Relaxed structures from a DFT study of these cases:
- H2O adsorbed on a full inhibitor layer of (dimethylamino)trimethylsilane (bound by SiMe3(NMe2) → SiC5H14N* + ½ H2; 2.0 per nm²) on bare Mo(110)
- the reaction C5H14NSi* + H2O → SiMe3(NMe2) + OH* at a full inhibitor layer of (dimethylamino)trimethylsilane (bound by SiMe3(NMe2) → SiC5H14N* + ½ H2; 2.0 per nm²) on bare Mo(110)

They can include metastable forms and reference structures, such as a clean host or a free molecule. Learned potentials proposed many of the starting structures, and made any amorphous part.

A slab (C15H42Mo88N3Si3), relaxed in r2SCAN+rVV10 with the first 44 atoms held:
151
Lattice="12.9631 0 0 -6.1003 11.8623 0 0 0 27.5" pbc="T T F"
Mo 6.482 0 6
Mo 9.15 0.539 6
Mo 11.819 1.078 6
Mo 1.525 1.618 6
Mo 4.194 2.157 6
Mo 6.863 2.696 6
Mo 9.532 3.235 6
Mo -0.762 3.774 6
Mo 1.906 4.314 6
Mo 4.575 4.853 6
Mo 7.244 5.392 6
Mo -3.05 5.931 6
Mo -0.381 6.47 6
Mo 2.288 7.01 6
Mo 4.957 7.549 6
Mo 7.625 8.088 6
Mo -2.669 8.627 6
Mo 0 9.166 6
Mo 2.669 9.706 6
Mo 5.338 10.245 6
Mo -4.957 10.784 6
Mo -2.288 11.323 6
Mo 0 0 8.223
Mo 2.669 0.539 8.223
Mo 5.338 1.078 8.223
Mo 8.007 1.618 8.223
Mo 10.676 2.157 8.223
Mo 0.381 2.696 8.223
Mo 3.05 3.235 8.223
Mo 5.719 3.774 8.223
Mo 8.388 4.314 8.223
Mo -1.906 4.853 8.223
Mo 0.763 5.392 8.223
Mo 3.431 5.931 8.223
Mo 6.1 6.47 8.223
Mo 8.769 7.01 8.223
Mo -1.525 7.549 8.223
Mo 1.144 8.088 8.223
Mo 3.813 8.627 8.223
Mo 6.482 9.166 8.223
Mo -3.813 9.706 8.223
Mo -1.144 10.245 8.223
Mo 1.525 10.784 8.223
Mo 4.194 11.323 8.223
Mo 11.82 1.082 10.449
Mo -0.75 3.762 10.428
Mo 4.961 7.546 10.447
Mo 7.603 8.101 10.444
Mo -0.008 9.169 10.447
Mo 6.478 0.005 10.457
Mo 9.143 0.536 10.458
Mo 1.535 1.624 10.467
Mo 4.194 2.137 10.462
Mo 6.877 2.714 10.472
Mo 9.531 3.238 10.47
Mo 1.903 4.315 10.462
Mo 4.581 4.85 10.456
Mo 7.247 5.398 10.476
Mo 9.894 5.925 10.469
Mo -0.384 6.464 10.468
Mo 2.3 7.032 10.462
Mo -2.682 8.616 10.471
Mo 2.672 9.711 10.465
Mo 5.33 10.223 10.459
Mo -4.944 10.799 10.466
Mo -2.289 11.317 10.451
Mo -0.009 0.037 12.573
Mo 5.314 1.076 12.581
Mo 8.031 1.609 12.599
Mo 10.718 2.217 12.582
Mo 0.401 2.681 12.647
Mo 3.037 3.304 12.591
Mo 5.703 3.785 12.59
Mo -1.935 4.849 12.569
Mo 0.794 5.413 12.589
Mo 3.474 5.987 12.58
Mo 6.133 6.463 12.591
Mo 8.809 6.957 12.626
Mo -1.508 7.602 12.637
Mo 1.14 8.095 12.585
Mo 6.494 9.157 12.565
Mo -3.809 9.71 12.585
Mo -1.143 10.228 12.573
Mo 1.511 10.746 12.629
Mo 4.181 11.391 12.575
Mo 2.639 0.529 12.722
Mo 3.787 8.624 12.738
Mo 8.333 4.222 12.798
C -2.626 6.411 14.328
C 2.6 11.514 14.44
C 1.529 3.383 14.491
H -1.952 5.485 14.488
H 3.705 11.786 14.548
H 2.636 3.663 14.575
H -1.965 7.203 14.778
H 8.222 0.537 14.905
H 1.072 4.279 14.958
H 4.783 0.356 15.105
N 2.698 0.707 15.144
H 5.91 8.759 15.079
N 3.801 8.895 15.149
H 4.329 2.069 15.248
N 8.543 4.285 15.233
H 12.381 0.609 15.258
H 9.195 2.278 15.341
H 0.614 8.49 15.276
H 5.298 10.4 15.297
H 10.499 3.46 15.358
H 6.874 6.939 15.406
H -2.961 10.522 15.398
H -4.689 10.901 15.415
H 6.468 4.666 15.477
H 4.366 6.89 15.49
H 2.622 7.158 15.466
C 4.072 1.058 15.571
H 6.936 2.969 15.583
C 5.139 9.36 15.578
Si 1.501 1.965 15.703
C 9.49 3.257 15.725
Si 9.138 5.939 15.676
Si 2.537 10.099 15.661
C -3.707 11.248 15.742
C 3.572 7.579 15.793
C 7.232 3.986 15.855
C 0.919 9.233 16.017
H 0.121 9.982 16.047
C -0.144 1.167 16.09
C 7.705 7.046 16.104
H 8.028 8.09 16.052
H -0.851 1.966 16.337
H 4.183 0.982 16.662
H 5.271 9.247 16.663
H 9.499 3.218 16.822
H -3.675 11.293 16.841
H 3.583 7.67 16.89
H -0.061 0.514 16.964
H 7.286 4.059 16.952
H 0.971 8.75 16.999
H -1.897 5.257 17.145
H 7.353 6.84 17.12
H 3.033 3.181 17.283
C -2.829 5.813 17.268
C 3.066 10.797 17.331
H 3.959 11.423 17.262
C 2.108 2.607 17.367
H -2.565 6.828 17.582
H 2.255 11.425 17.712
H 1.345 3.277 17.776
H 2.265 1.811 18.101
H 9.569 5.359 18.086
H 3.249 10.021 18.079

A slab (C15H44Mo88N3OSi3), relaxed in r2SCAN+rVV10 with the first 44 atoms held:
154
Lattice="12.9631 0 0 -6.1003 11.8623 0 0 0 27.5" pbc="T T F"
Mo 6.482 0 6
Mo 9.15 0.539 6
Mo 11.819 1.078 6
Mo 1.525 1.618 6
Mo 4.194 2.157 6
Mo 6.863 2.696 6
Mo 9.532 3.235 6
Mo -0.762 3.774 6
Mo 1.906 4.314 6
Mo 4.575 4.853 6
Mo 7.244 5.392 6
Mo -3.05 5.931 6
Mo -0.381 6.47 6
Mo 2.288 7.01 6
Mo 4.957 7.549 6
Mo 7.625 8.088 6
Mo -2.669 8.627 6
Mo 0 9.166 6
Mo 2.669 9.706 6
Mo 5.338 10.245 6
Mo -4.957 10.784 6
Mo -2.288 11.323 6
Mo 0 0 8.223
Mo 2.669 0.539 8.223
Mo 5.338 1.078 8.223
Mo 8.007 1.618 8.223
Mo 10.676 2.157 8.223
Mo 0.381 2.696 8.223
Mo 3.05 3.235 8.223
Mo 5.719 3.774 8.223
Mo 8.388 4.314 8.223
Mo -1.906 4.853 8.223
Mo 0.763 5.392 8.223
Mo 3.431 5.931 8.223
Mo 6.1 6.47 8.223
Mo 8.769 7.01 8.223
Mo -1.525 7.549 8.223
Mo 1.144 8.088 8.223
Mo 3.813 8.627 8.223
Mo 6.482 9.166 8.223
Mo -3.813 9.706 8.223
Mo -1.144 10.245 8.223
Mo 1.525 10.784 8.223
Mo 4.194 11.323 8.223
Mo 6.478 0.007 10.442
Mo -0.749 3.774 10.423
Mo 4.582 4.853 10.449
Mo 4.959 7.542 10.446
Mo 7.598 8.1 10.437
Mo 9.146 0.533 10.459
Mo 11.818 1.074 10.454
Mo 1.538 1.618 10.462
Mo 4.171 2.134 10.49
Mo 6.879 2.711 10.472
Mo 9.536 3.236 10.467
Mo 1.905 4.317 10.464
Mo 7.248 5.396 10.474
Mo 9.889 5.925 10.462
Mo -0.389 6.465 10.466
Mo 2.295 7.024 10.458
Mo -2.687 8.611 10.472
Mo -0.011 9.174 10.451
Mo 2.675 9.711 10.46
Mo 5.329 10.225 10.453
Mo -4.936 10.802 10.484
Mo -2.291 11.317 10.462
Mo 5.345 1.082 12.58
Mo 8.037 1.606 12.593
Mo 10.719 2.188 12.592
Mo 0.375 2.647 12.586
Mo 3.1 3.282 12.612
Mo 5.727 3.774 12.6
Mo -1.932 4.852 12.557
Mo 0.806 5.436 12.622
Mo 3.457 5.937 12.579
Mo 6.133 6.444 12.583
Mo 8.807 6.945 12.626
Mo -1.512 7.603 12.637
Mo 1.13 8.122 12.571
Mo 6.475 9.143 12.566
Mo -3.833 9.689 12.578
Mo -1.147 10.258 12.556
Mo 1.527 10.744 12.639
Mo 4.179 11.374 12.595
Mo 6.817 11.84 12.582
Mo 3.787 8.602 12.721
Mo 8.344 4.222 12.793
Mo 2.668 0.557 12.865
C -2.68 6.394 14.317
C 1.927 2.388 14.358
H 0.863 2.787 14.536
H -2.053 5.419 14.456
C 2.622 11.425 14.495
H 2.559 3.285 14.649
H 3.715 11.754 14.581
H -1.978 7.162 14.758
H -0.134 4.746 14.94
H 8.218 0.428 14.963
O 0.643 5.335 15.025
H 0.267 6.234 15.041
H 5.987 8.707 14.978
H -3.284 9.552 14.99
N 3.881 8.818 15.133
H -1.269 10.771 15.11
N 8.527 4.25 15.244
N -3.186 11.642 15.239
H 0.574 8.61 15.289
H -4.851 10.341 15.32
H 5.36 10.34 15.255
H 4.843 0.658 15.373
H 9.135 2.232 15.353
H 10.467 3.38 15.388
H 4.478 6.812 15.407
H 2.734 7.059 15.448
H 6.45 4.649 15.463
H 6.86 6.89 15.456
C 5.226 9.291 15.519
H 12.673 0.424 15.599
H 6.9 2.949 15.553
C -3.791 10.349 15.569
C -1.772 11.593 15.636
C 9.449 3.203 15.743
Si 9.122 5.9 15.693
Si 2.635 10.009 15.71
Si 2.05 1.236 15.8
C 7.203 3.959 15.843
C 3.689 7.487 15.753
C 1.049 9.12 16.134
C 7.681 6.974 16.167
H 7.987 8.021 16.182
C 0.351 0.769 16.417
H 0.331 9.859 16.502
H 5.407 9.154 16.594
H -3.659 10.1 16.634
H -1.673 11.419 16.718
H -0.123 1.66 16.841
H 3.978 2.431 16.823
H 9.444 3.162 16.84
H 7.242 4.018 16.942
H 3.734 7.55 16.851
H 1.226 8.404 16.943
H -1.876 5.208 17.119
H 0.382 0.001 17.194
C 3.017 2.05 17.179
H 7.321 6.707 17.167
C -2.803 5.769 17.26
H 4.124 11.307 17.272
C 3.229 10.688 17.367
H 2.444 2.905 17.547
H -2.528 6.783 17.57
H 2.438 11.32 17.783
H 3.202 1.381 18.024
H 9.613 5.316 18.091
H 3.433 9.903 18.101

A slab (C15H42Mo88N3Si3), relaxed in r2SCAN+rVV10 with the first 44 atoms held:
151
Lattice="12.9631 0 0 -6.1003 11.8623 0 0 0 27.5" pbc="T T F"
Mo 6.482 0 6
Mo 9.15 0.539 6
Mo 11.819 1.078 6
Mo 1.525 1.618 6
Mo 4.194 2.157 6
Mo 6.863 2.696 6
Mo 9.532 3.235 6
Mo -0.762 3.774 6
Mo 1.906 4.314 6
Mo 4.575 4.853 6
Mo 7.244 5.392 6
Mo -3.05 5.931 6
Mo -0.381 6.47 6
Mo 2.288 7.01 6
Mo 4.957 7.549 6
Mo 7.625 8.088 6
Mo -2.669 8.627 6
Mo 0 9.166 6
Mo 2.669 9.706 6
Mo 5.338 10.245 6
Mo -4.957 10.784 6
Mo -2.288 11.323 6
Mo 0 0 8.223
Mo 2.669 0.539 8.223
Mo 5.338 1.078 8.223
Mo 8.007 1.618 8.223
Mo 10.676 2.157 8.223
Mo 0.381 2.696 8.223
Mo 3.05 3.235 8.223
Mo 5.719 3.774 8.223
Mo 8.388 4.314 8.223
Mo -1.906 4.853 8.223
Mo 0.763 5.392 8.223
Mo 3.431 5.931 8.223
Mo 6.1 6.47 8.223
Mo 8.769 7.01 8.223
Mo -1.525 7.549 8.223
Mo 1.144 8.088 8.223
Mo 3.813 8.627 8.223
Mo 6.482 9.166 8.223
Mo -3.813 9.706 8.223
Mo -1.144 10.245 8.223
Mo 1.525 10.784 8.223
Mo 4.194 11.323 8.223
Mo 11.82 1.082 10.45
Mo -0.75 3.761 10.427
Mo 4.961 7.546 10.447
Mo 7.602 8.1 10.445
Mo -0.008 9.169 10.447
Mo 6.478 0.004 10.457
Mo 9.144 0.537 10.457
Mo 1.535 1.624 10.468
Mo 4.195 2.137 10.463
Mo 6.877 2.713 10.473
Mo 9.532 3.239 10.47
Mo 1.903 4.314 10.462
Mo 4.58 4.85 10.456
Mo 7.247 5.398 10.476
Mo 9.893 5.925 10.469
Mo -0.384 6.463 10.468
Mo 2.301 7.032 10.461
Mo -2.683 8.616 10.471
Mo 2.672 9.711 10.464
Mo 5.331 10.222 10.459
Mo -4.944 10.8 10.467
Mo -2.289 11.317 10.451
Mo -0.011 0.038 12.573
Mo 5.314 1.076 12.581
Mo 8.031 1.609 12.6
Mo 10.718 2.219 12.582
Mo 0.402 2.682 12.649
Mo 3.035 3.305 12.594
Mo 5.704 3.785 12.59
Mo -1.934 4.85 12.571
Mo 0.791 5.416 12.585
Mo 3.472 5.984 12.58
Mo 6.132 6.461 12.591
Mo 8.809 6.956 12.627
Mo -1.51 7.602 12.638
Mo 1.139 8.095 12.584
Mo 6.494 9.156 12.565
Mo -3.809 9.709 12.585
Mo -1.142 10.227 12.572
Mo 1.512 10.745 12.628
Mo 4.182 11.391 12.574
Mo 2.642 0.527 12.719
Mo 3.788 8.623 12.736
Mo 8.333 4.222 12.798
C -2.626 6.412 14.331
C 2.602 11.513 14.439
C 1.53 3.359 14.503
H -1.947 5.49 14.489
H 3.709 11.783 14.547
H 2.636 3.641 14.587
H -1.969 7.207 14.781
H 8.228 0.536 14.908
H 1.071 4.252 14.971
H 4.791 0.357 15.092
N 2.702 0.687 15.139
H 5.911 8.754 15.076
N 3.803 8.892 15.148
H 12.393 0.565 15.243
N 8.543 4.283 15.233
H 4.32 2.064 15.254
H 9.195 2.276 15.334
H 0.611 8.492 15.271
H 5.3 10.396 15.291
H 10.499 3.459 15.36
H 6.875 6.933 15.417
H -2.94 10.505 15.392
H -4.672 10.871 15.404
H 6.468 4.666 15.477
H 4.368 6.887 15.485
H 2.623 7.155 15.465
C 4.073 1.047 15.567
H 6.934 2.968 15.581
C 5.141 9.357 15.575
Si 1.501 1.936 15.705
C 9.489 3.254 15.723
Si 9.14 5.935 15.679
Si 2.539 10.097 15.659
C -3.694 11.225 15.734
C 3.575 7.576 15.791
C 7.232 3.985 15.854
C 0.922 9.231 16.015
C -0.143 1.127 16.078
C 7.709 7.044 16.11
H 8.032 8.088 16.052
H 0.125 9.981 16.053
H -0.86 1.92 16.318
H 4.188 0.961 16.656
H 5.275 9.246 16.66
H 9.495 3.21 16.82
H -3.665 11.268 16.834
H 3.587 7.665 16.888
H -0.061 0.473 16.952
H 7.286 4.056 16.951
H 0.978 8.742 16.994
H -1.893 5.244 17.143
H 7.363 6.842 17.129
H 3.009 3.163 17.302
C -2.825 5.799 17.269
C 3.066 10.798 17.329
H 3.963 11.417 17.261
C 2.098 2.566 17.378
H -2.562 6.811 17.591
H 2.257 11.434 17.702
H 1.321 3.21 17.801
H 2.276 1.762 18.098
H 9.573 5.338 18.084
H 3.239 10.024 18.082

A slab (C15H42Mo88N3Si3), relaxed in r2SCAN+rVV10 with the first 44 atoms held:
151
Lattice="12.9631 0 0 -6.1003 11.8623 0 0 0 27.5" pbc="T T F"
Mo 6.482 0 6
Mo 9.15 0.539 6
Mo 11.819 1.078 6
Mo 1.525 1.618 6
Mo 4.194 2.157 6
Mo 6.863 2.696 6
Mo 9.532 3.235 6
Mo -0.762 3.774 6
Mo 1.906 4.314 6
Mo 4.575 4.853 6
Mo 7.244 5.392 6
Mo -3.05 5.931 6
Mo -0.381 6.47 6
Mo 2.288 7.01 6
Mo 4.957 7.549 6
Mo 7.625 8.088 6
Mo -2.669 8.627 6
Mo 0 9.166 6
Mo 2.669 9.706 6
Mo 5.338 10.245 6
Mo -4.957 10.784 6
Mo -2.288 11.323 6
Mo 0 0 8.223
Mo 2.669 0.539 8.223
Mo 5.338 1.078 8.223
Mo 8.007 1.618 8.223
Mo 10.676 2.157 8.223
Mo 0.381 2.696 8.223
Mo 3.05 3.235 8.223
Mo 5.719 3.774 8.223
Mo 8.388 4.314 8.223
Mo -1.906 4.853 8.223
Mo 0.763 5.392 8.223
Mo 3.431 5.931 8.223
Mo 6.1 6.47 8.223
Mo 8.769 7.01 8.223
Mo -1.525 7.549 8.223
Mo 1.144 8.088 8.223
Mo 3.813 8.627 8.223
Mo 6.482 9.166 8.223
Mo -3.813 9.706 8.223
Mo -1.144 10.245 8.223
Mo 1.525 10.784 8.223
Mo 4.194 11.323 8.223
Mo -0.751 3.761 10.426
Mo 4.962 7.545 10.447
Mo 7.602 8.1 10.444
Mo -0.007 9.17 10.447
Mo 6.479 0.005 10.457
Mo 9.144 0.536 10.458
Mo 11.82 1.083 10.451
Mo 1.534 1.624 10.468
Mo 4.194 2.137 10.464
Mo 6.878 2.713 10.474
Mo 9.531 3.238 10.47
Mo 1.903 4.313 10.463
Mo 4.58 4.849 10.457
Mo 7.247 5.398 10.477
Mo 9.893 5.924 10.469
Mo -0.383 6.463 10.468
Mo 2.301 7.032 10.461
Mo -2.683 8.616 10.469
Mo 2.672 9.711 10.464
Mo 5.33 10.222 10.459
Mo -4.944 10.8 10.466
Mo -2.288 11.317 10.451
Mo -0.009 0.035 12.574
Mo 5.316 1.076 12.583
Mo 8.031 1.608 12.6
Mo 10.72 2.217 12.582
Mo 3.033 3.304 12.598
Mo 5.704 3.782 12.591
Mo -1.932 4.85 12.57
Mo 0.789 5.418 12.581
Mo 3.471 5.983 12.579
Mo 6.133 6.46 12.591
Mo 8.808 6.956 12.626
Mo -1.51 7.604 12.638
Mo 1.14 8.097 12.583
Mo 6.494 9.157 12.566
Mo -3.81 9.707 12.584
Mo -1.14 10.226 12.571
Mo 1.514 10.746 12.629
Mo 4.182 11.39 12.574
Mo 2.645 0.524 12.717
Mo 0.406 2.68 12.653
Mo 3.787 8.622 12.736
Mo 8.336 4.222 12.799
C -2.627 6.415 14.327
C 2.606 11.512 14.442
C 1.538 3.335 14.515
H -1.951 5.49 14.487
H 2.641 3.625 14.596
H 3.715 11.773 14.55
H -1.967 7.208 14.776
H 8.239 0.538 14.912
H 1.072 4.224 14.982
H 4.81 0.347 15.081
N 2.72 0.668 15.138
H 5.9 8.741 15.069
N 3.793 8.885 15.147
H 12.407 0.545 15.232
H 4.333 2.052 15.249
N 8.554 4.284 15.237
H 9.218 2.281 15.345
H 0.6 8.5 15.275
H 5.295 10.385 15.295
H 10.515 3.469 15.358
H 6.866 6.926 15.406
H -2.916 10.484 15.366
H -4.647 10.848 15.405
H 6.477 4.654 15.486
H 4.351 6.877 15.485
H 2.607 7.152 15.464
C 4.091 1.033 15.56
H 6.954 2.959 15.589
C 5.134 9.344 15.573
Si 1.515 1.909 15.712
C 9.508 3.262 15.727
Si 9.138 5.943 15.677
Si 2.535 10.095 15.662
C -3.666 11.201 15.725
C 3.559 7.57 15.79
C 7.246 3.978 15.861
C 0.912 9.239 16.019
C -0.126 1.091 16.077
C 7.697 7.04 16.103
H 8.012 8.086 16.051
H 0.118 9.992 16.054
H -0.841 1.879 16.335
H 4.212 0.945 16.649
H 5.269 9.227 16.657
H 9.52 3.225 16.825
H -3.622 11.234 16.824
H -0.042 0.42 16.938
H 3.572 7.659 16.887
H 7.303 4.05 16.958
H 0.964 8.752 16.999
H -1.889 5.286 17.146
H 7.348 6.831 17.12
H 3.027 3.112 17.322
C -2.826 5.832 17.268
C 3.071 10.787 17.333
H 3.965 11.411 17.263
C 2.108 2.527 17.39
H -2.573 6.851 17.577
H 2.262 11.416 17.718
H 1.337 3.18 17.809
H 2.27 1.718 18.109
H 9.577 5.375 18.089
H 3.254 10.009 18.078

A slab (C10H29Mo88N2OSi2), relaxed in r2SCAN+rVV10 with the first 44 atoms held:
132
Lattice="12.9631 0 0 -6.1003 11.8623 0 0 0 27.5" pbc="T T F"
Mo 6.482 0 6
Mo 9.15 0.539 6
Mo 11.819 1.078 6
Mo 1.525 1.618 6
Mo 4.194 2.157 6
Mo 6.863 2.696 6
Mo 9.532 3.235 6
Mo -0.762 3.774 6
Mo 1.906 4.314 6
Mo 4.575 4.853 6
Mo 7.244 5.392 6
Mo -3.05 5.931 6
Mo -0.381 6.47 6
Mo 2.288 7.01 6
Mo 4.957 7.549 6
Mo 7.625 8.088 6
Mo -2.669 8.627 6
Mo 0 9.166 6
Mo 2.669 9.706 6
Mo 5.338 10.245 6
Mo -4.957 10.784 6
Mo -2.288 11.323 6
Mo 0 0 8.223
Mo 2.669 0.539 8.223
Mo 5.338 1.078 8.223
Mo 8.007 1.618 8.223
Mo 10.676 2.157 8.223
Mo 0.381 2.696 8.223
Mo 3.05 3.235 8.223
Mo 5.719 3.774 8.223
Mo 8.388 4.314 8.223
Mo -1.906 4.853 8.223
Mo 0.763 5.392 8.223
Mo 3.431 5.931 8.223
Mo 6.1 6.47 8.223
Mo 8.769 7.01 8.223
Mo -1.525 7.549 8.223
Mo 1.144 8.088 8.223
Mo 3.813 8.627 8.223
Mo 6.482 9.166 8.223
Mo -3.813 9.706 8.223
Mo -1.144 10.245 8.223
Mo 1.525 10.784 8.223
Mo 4.194 11.323 8.223
Mo 6.475 -0.001 10.449
Mo -0.727 3.784 10.441
Mo 1.913 4.313 10.439
Mo 4.957 7.544 10.446
Mo 7.604 8.102 10.448
Mo -0.001 9.171 10.448
Mo 9.145 0.531 10.46
Mo 11.815 1.076 10.453
Mo 1.525 1.618 10.462
Mo 4.194 2.153 10.459
Mo 6.88 2.712 10.479
Mo 9.537 3.242 10.461
Mo 4.575 4.854 10.47
Mo 7.244 5.397 10.48
Mo 9.893 5.924 10.468
Mo -0.388 6.459 10.457
Mo 2.276 7 10.48
Mo -2.681 8.619 10.465
Mo 2.674 9.708 10.458
Mo 5.334 10.233 10.466
Mo -4.956 10.788 10.459
Mo -2.286 11.318 10.461
Mo -0.005 0.016 12.6
Mo 2.658 0.535 12.598
Mo 5.317 1.066 12.596
Mo 8.025 1.616 12.581
Mo 10.703 2.205 12.579
Mo 0.393 2.713 12.566
Mo 3.058 3.221 12.583
Mo 5.716 3.759 12.593
Mo -1.93 4.863 12.553
Mo 3.451 5.921 12.57
Mo 6.136 6.449 12.582
Mo 8.805 6.964 12.625
Mo -1.529 7.625 12.611
Mo 1.125 8.124 12.555
Mo 6.496 9.161 12.571
Mo -3.815 9.725 12.599
Mo -1.16 10.26 12.589
Mo 1.527 10.755 12.642
Mo 4.179 11.379 12.595
Mo 3.811 8.616 12.695
Mo 8.339 4.231 12.796
Mo 0.771 5.394 12.817
C -2.617 6.402 14.317
H -1.95 5.475 14.473
C 2.625 11.395 14.498
H 3.721 11.686 14.609
O 0.831 5.529 14.769
H -1.967 7.206 14.762
H 8.231 0.389 14.99
H 0.636 8.369 15.048
H 5.967 8.717 14.991
N 3.852 8.773 15.085
N 8.557 4.265 15.208
H 0.224 6.156 15.181
H 9.184 2.25 15.286
H 10.51 3.412 15.342
H 4.475 6.768 15.333
H 2.72 6.982 15.342
H 5.301 10.324 15.308
H 6.906 6.919 15.418
H 6.931 2.962 15.547
H 6.483 4.665 15.465
C 5.177 9.263 15.527
Si 2.561 9.92 15.645
C 9.492 3.218 15.689
Si 9.161 5.91 15.678
C 3.663 7.422 15.668
C 7.241 3.972 15.829
C 0.955 8.996 15.89
H 0.15 9.722 16.039
C 7.738 7.021 16.115
H 8.064 8.064 16.071
H 5.327 9.09 16.601
H 9.488 3.16 16.784
H 3.683 7.46 16.768
H 1.028 8.368 16.784
H 7.3 4.031 16.925
H -1.863 5.187 17.11
H 7.385 6.808 17.129
C -2.784 5.757 17.249
C 3.023 10.508 17.372
H 3.908 11.147 17.378
H -2.504 6.765 17.57
H 2.191 11.097 17.77
H 9.619 5.303 18.071
H 3.193 9.681 18.067

A slab (C10H29Mo88N2OSi2), relaxed in r2SCAN+rVV10 with the first 44 atoms held:
132
Lattice="12.9631 0 0 -6.1003 11.8623 0 0 0 27.5" pbc="T T F"
Mo 6.482 0 6
Mo 9.15 0.539 6
Mo 11.819 1.078 6
Mo 1.525 1.618 6
Mo 4.194 2.157 6
Mo 6.863 2.696 6
Mo 9.532 3.235 6
Mo -0.762 3.774 6
Mo 1.906 4.314 6
Mo 4.575 4.853 6
Mo 7.244 5.392 6
Mo -3.05 5.931 6
Mo -0.381 6.47 6
Mo 2.288 7.01 6
Mo 4.956 7.549 6
Mo 7.625 8.088 6
Mo -2.669 8.627 6
Mo 0 9.166 6
Mo 2.669 9.706 6
Mo 5.338 10.245 6
Mo -4.956 10.784 6
Mo -2.288 11.323 6
Mo 0 0 8.223
Mo 2.669 0.539 8.223
Mo 5.338 1.078 8.223
Mo 8.007 1.618 8.223
Mo 10.676 2.157 8.223
Mo 0.381 2.696 8.223
Mo 3.05 3.235 8.223
Mo 5.719 3.774 8.223
Mo 8.388 4.314 8.223
Mo -1.906 4.853 8.223
Mo 0.763 5.392 8.223
Mo 3.431 5.931 8.223
Mo 6.1 6.47 8.223
Mo 8.769 7.01 8.223
Mo -1.525 7.549 8.223
Mo 1.144 8.088 8.223
Mo 3.813 8.627 8.223
Mo 6.482 9.166 8.223
Mo -3.813 9.706 8.223
Mo -1.144 10.245 8.223
Mo 1.525 10.784 8.223
Mo 4.194 11.323 8.223
Mo 11.818 1.078 10.445
Mo -0.751 3.764 10.423
Mo -0.402 6.463 10.447
Mo 4.963 7.544 10.44
Mo 7.605 8.102 10.445
Mo -0.002 9.162 10.443
Mo 6.481 0 10.451
Mo 9.141 0.536 10.457
Mo 1.537 1.614 10.46
Mo 4.195 2.14 10.45
Mo 6.873 2.716 10.475
Mo 9.528 3.243 10.474
Mo 1.902 4.318 10.475
Mo 4.569 4.845 10.482
Mo 7.246 5.399 10.471
Mo 9.89 5.926 10.467
Mo 2.295 7.017 10.482
Mo -2.681 8.621 10.466
Mo 2.678 9.704 10.46
Mo 5.332 10.227 10.464
Mo -4.952 10.786 10.46
Mo -2.284 11.313 10.456
Mo 12.956 0.008 12.607
Mo 2.657 0.568 12.609
Mo 5.297 1.084 12.588
Mo 8.028 1.596 12.613
Mo 10.696 2.2 12.589
Mo 0.322 2.638 12.566
Mo 5.739 3.765 12.582
Mo -1.883 4.86 12.581
Mo 0.754 5.358 12.632
Mo 3.509 5.997 12.612
Mo 6.114 6.459 12.592
Mo 8.821 6.959 12.616
Mo -1.504 7.606 12.626
Mo 1.123 8.111 12.565
Mo 6.493 9.154 12.558
Mo -3.815 9.715 12.596
Mo -1.165 10.257 12.585
Mo 1.501 10.753 12.62
Mo 4.188 11.387 12.568
Mo 3.004 3.208 12.657
Mo 8.337 4.226 12.811
Mo 3.765 8.609 12.751
O 2.413 4.831 14.046
C -2.619 6.419 14.317
C 2.585 11.57 14.401
H -1.948 5.496 14.499
H 3.697 11.806 14.529
H -1.965 7.219 14.762
H 8.224 0.609 14.86
H 2.497 4.845 15.004
H 5.861 8.792 15.148
N 8.551 4.304 15.228
H 0.559 8.556 15.24
N 3.754 8.957 15.158
H 6.859 6.953 15.343
H 5.273 10.446 15.309
H 9.208 2.303 15.378
H 10.513 3.485 15.399
H 6.472 4.684 15.452
H 4.286 6.949 15.529
H 2.541 7.253 15.487
H 6.938 2.987 15.578
C 5.089 9.415 15.611
Si 2.48 10.167 15.64
C 9.498 3.287 15.749
Si 9.127 5.968 15.662
C 7.234 4.007 15.841
C 3.5 7.654 15.816
H 7.999 8.116 15.996
C 0.851 9.313 15.973
H 0.055 10.065 15.967
C 7.68 7.072 16.051
H 5.188 9.329 16.702
H 9.487 3.267 16.846
H 7.279 4.091 16.937
H 3.499 7.758 16.911
H 0.878 8.851 16.966
H 7.316 6.872 17.065
H -1.93 5.318 17.175
C -2.863 5.877 17.268
C 2.977 10.883 17.309
H 3.875 11.502 17.256
H -2.607 6.899 17.566
H 2.159 11.518 17.662
H 9.518 5.44 18.084
H 3.136 10.114 18.07
